Relaxed crystal structures

LiBiTi2O6 (R3), relaxed in r2SCAN:
{"group": "R3", "cell": {"a": 5.384, "c": 13.684}, "sites": [["Li", "3a", 0, 0, 0], ["Bi", "3a", 0, 0, 0.48], ["Ti", "3a", 0, 0, 0.21], ["Ti", "3a", 0, 0, 0.7096], ["O", "9b", 0.0883, 0.344, 0.2714], ["O", "9b", 0.1058, 0.7646, 0.7736]]}

NaLiNb2O6 (R3), relaxed in r2SCAN:
{"group": "R3", "cell": {"a": 5.337, "c": 13.873}, "sites": [["Li", "3a", 0, 0, 0], ["Na", "3a", 0, 0, 0.4787], ["Nb", "3a", 0, 0, 0.2156], ["Nb", "3a", 0, 0, 0.7122], ["O", "9b", 0.0595, 0.3364, 0.2795], ["O", "9b", 0.0899, 0.7466, 0.7771]]}

NaLiV2O6 (R3), relaxed in r2SCAN:
{"group": "R3", "cell": {"a": 5.139, "c": 13.385}, "sites": [["Li", "3a", 0, 0, 0], ["Na", "3a", 0, 0, 0.4786], ["V", "3a", 0, 0, 0.2254], ["V", "3a", 0, 0, 0.7224], ["O", "9b", 0.064, 0.3256, 0.2802], ["O", "9b", 0.0969, 0.7628, 0.7773]]}

LiAgNb2O6 (R3), relaxed in r2SCAN:
{"group": "R3", "cell": {"a": 5.38, "c": 13.959}, "sites": [["Li", "3a", 0, 0, 0], ["Ag", "3a", 0, 0, 0.4597], ["Nb", "3a", 0, 0, 0.2153], ["Nb", "3a", 0, 0, 0.7092], ["O", "9b", 0.0591, 0.333, 0.2793], ["O", "9b", 0.1005, 0.7575, 0.7756]]}

NaLiTe2O6 (R3), relaxed in r2SCAN:
{"group": "R3", "cell": {"a": 5.351, "c": 15.157}, "sites": [["Li", "3a", 0, 0, 0.01], ["Na", "3a", 0, 0, 0.4705], ["Te", "3a", 0, 0, 0.2114], ["Te", "3a", 0, 0, 0.6911], ["O", "9b", 0.0615, 0.3542, 0.2691], ["O", "9b", 0.0547, 0.7258, 0.7488]]}

LiTi2SbO6 (R3), relaxed in r2SCAN:
{"group": "R3", "cell": {"a": 5.388, "c": 13.698}, "sites": [["Li", "3a", 0, 0, 0], ["Sb", "3a", 0, 0, 0.4917], ["Ti", "3a", 0, 0, 0.2044], ["Ti", "3a", 0, 0, 0.7121], ["O", "9b", 0.097, 0.3532, 0.2648], ["O", "9b", 0.1109, 0.7683, 0.7722]]}

LiBi2NbO6 (R3), relaxed in r2SCAN:
{"group": "R3", "cell": {"a": 5.691, "c": 14.335}, "sites": [["Bi", "3a", 0, 0, 0], ["Bi", "3a", 0, 0, 0.4922], ["Nb", "3a", 0, 0, 0.2134], ["Li", "3a", 0, 0, 0.7239], ["O", "9b", 0.0946, 0.3348, 0.2727], ["O", "9b", 0.0906, 0.7166, 0.7776]]}
